Relaxed surfaces of CdCN2 (I-42d)

Miller indices refer to the conventional cell with roughly a = 9.6 Å, c = 5.8 Å. A slab's termination, or an adsorbate's site, needn't be the most stable one. Unless it was free, the lattice is the bulk crystal's, which may come from another functional.

A (110) slab (8 C, 8 Cd and 16 N atoms), relaxed in r2SCAN with the first 16 atoms held:
32
Lattice="5.6954 0 0 2.8477 6.8473 0 0 0 26.5003" pbc="T T F"
N 7.474 5.062 10.614
C 6.407 4.645 11.048
Cd 4.983 2.013 11.238
N 5.34 4.211 11.465
N 1.069 0.787 11.612
Cd 3.56 5.436 11.839
C 2.136 1.222 12.029
N 3.203 1.639 12.463
N 3.203 5.209 14.037
C 7.831 5.626 14.472
Cd 3.56 1.411 14.661
N 6.764 6.06 14.889
N 5.34 2.637 15.035
Cd 4.983 4.835 15.263
C 6.407 2.202 15.452
N 1.779 1.785 15.887
N 5.874 4.752 7.344
C 4.874 5.342 7.635
N 3.794 5.926 7.896
Cd 0.896 1.169 8.183
N 2.544 2.528 8.218
Cd 2.049 4.739 8.358
C 3.627 2.113 8.613
N 4.697 1.718 9.051
N 4.697 5.129 17.45
C 3.627 4.734 17.888
Cd 2.049 2.108 18.143
N 2.544 4.32 18.282
Cd 6.592 5.678 18.317
N 3.794 0.922 18.604
C 4.874 1.505 18.866
N 5.874 2.096 19.156

A (310) slab (16 C, 16 Cd and 32 N atoms), relaxed in r2SCAN with the first 26 atoms held:
64
Lattice="5.6954 0 0 2.8477 15.3109 0 0 0 25.9048" pbc="T T F"
C 3.56 10.61 10.875
N 1.069 1.502 11.135
C 2.136 2.077 11.313
N 3.203 6.542 11.327
N 7.474 14.066 11.393
N 3.203 2.645 11.516
C 2.136 7.109 11.529
N 4.627 10.431 11.45
N 6.764 7.684 11.708
C 6.407 13.888 11.968
Cd 3.56 14.949 12.321
N 5.34 13.686 12.535
Cd 4.983 6.755 12.59
Cd 4.983 11.618 13.314
N 5.34 4.688 13.37
Cd 3.56 3.424 13.583
C 6.407 4.485 13.937
N 6.764 10.689 14.197
N 0.355 0.418 14.389
C 2.136 11.264 14.376
N 1.779 4.307 14.512
N 4.627 7.942 14.455
C 4.983 0.985 14.591
N 3.203 11.831 14.578
N 3.917 1.56 14.77
C 3.56 7.763 15.03
N 2.582 1.356 7.123
C 3.612 1.208 7.733
Cd 0.882 0.302 7.752
Cd 1.886 7.595 7.938
N 3.94 7.294 8.054
C 4.888 8.027 8.255
N 4.686 1.106 8.356
N 1.607 5.412 8.432
N 5.892 8.712 8.449
N 3.767 13.601 8.491
C 4.823 12.941 8.596
N 5.809 12.259 8.678
C 6.333 4.88 8.962
N 5.374 4.34 9.489
Cd 3.523 5.382 9.479
Cd 7.698 12.852 9.463
Cd 4.936 2.247 10.19
N 2.502 10.778 10.29
Cd 6.377 9.631 10.493
Cd 6.377 8.742 15.412
N 2.502 7.596 15.614
Cd 2.088 0.815 15.715
Cd 2.003 5.521 16.442
Cd 3.523 12.991 16.426
N 5.374 14.033 16.416
C 6.333 13.494 16.943
N 5.809 6.114 17.227
C 4.823 5.432 17.309
N 3.767 4.772 17.414
N 1.838 1.957 17.549
N 5.892 9.661 17.456
N 7.302 12.961 17.473
C 4.888 10.346 17.649
N 3.94 11.079 17.85
Cd 7.581 10.778 17.966
C 0.764 1.854 18.172
Cd 3.73 2.76 18.153
N 5.429 1.707 18.782
